Relaxed surfaces of LuFeGe2 (Cmcm)

Miller indices refer to the conventional cell with roughly a = 4.0 Å, b = 17.7 Å, c = 4.0 Å. A slab's termination, or an adsorbate's site, needn't be the most stable one. Unless it was free, the lattice is the bulk crystal's, which may come from another functional.

A (010) slab (4 Fe, 8 Ge and 4 Lu atoms), relaxed in PBEsol with the first 7 atoms held:
16
Lattice="3.9155 0 0 0 4.0422 0 0 0 31.0043" pbc="T T F"
Lu 1.958 3.032 12.191
Ge 0 1.011 13.522
Ge 0 3.032 14.836
Lu 1.958 1.011 16.168
Ge 0 3.032 17.336
Fe 0 1.011 18.375
Fe 1.958 3.032 18.531
Lu 0 1.011 7.979
Ge 1.958 3.032 8.544
Fe 1.958 1.011 9.829
Fe 0 3.032 9.912
Ge 0 1.011 11.026
Ge 1.958 1.011 19.638
Lu 0 3.032 20.723
Ge 1.958 1.011 22.126
Ge 1.958 3.032 23.528

A (061) slab (10 Fe, 20 Ge and 10 Lu atoms), relaxed in PBEsol with the first 12 atoms held:
40
Lattice="3.9155 0 0 1.9578 14.8365 0 0 0 25.8473" pbc="T T F"
Ge 1.958 3.901 10.925
Fe 1.958 1.65 11.241
Fe 1.958 14.745 12.278
Ge 1.958 12.494 12.593
Lu 3.916 10.169 12.802
Ge 1.958 7.75 12.879
Lu 3.916 2.922 13.045
Ge 1.958 5.341 12.969
Ge 1.958 0.597 13.254
Fe 3.916 13.183 13.57
Fe 1.958 11.441 14.607
Ge 1.958 9.191 14.922
Ge 3.915 3.873 7.689
Ge 1.958 14.373 8.023
Ge 1.958 7.373 8.22
Ge 1.958 11.868 8.176
Lu 1.958 1.863 8.314
Fe 3.916 6.051 8.417
Fe 1.958 5.01 8.826
Lu 3.915 9.561 8.77
Fe 3.916 3.211 9.954
Ge 3.916 0.869 10.216
Lu 3.916 13.43 10.411
Ge 1.957 11.076 10.536
Ge 1.958 8.593 10.595
Lu 3.915 6.311 10.944
Lu 3.916 6.78 14.903
Ge 1.958 2.015 15.311
Ge 1.958 4.499 15.252
Lu 1.958 14.498 15.436
Ge 3.916 12.222 15.631
Fe 3.915 9.88 15.893
Fe 1.958 8.081 17.021
Lu 3.916 3.53 17.077
Fe 3.915 7.04 17.43
Lu 1.958 11.228 17.533
Ge 1.958 5.719 17.628
Ge 1.957 1.223 17.671
Ge 3.915 13.555 17.824
Ge 3.916 9.218 18.158
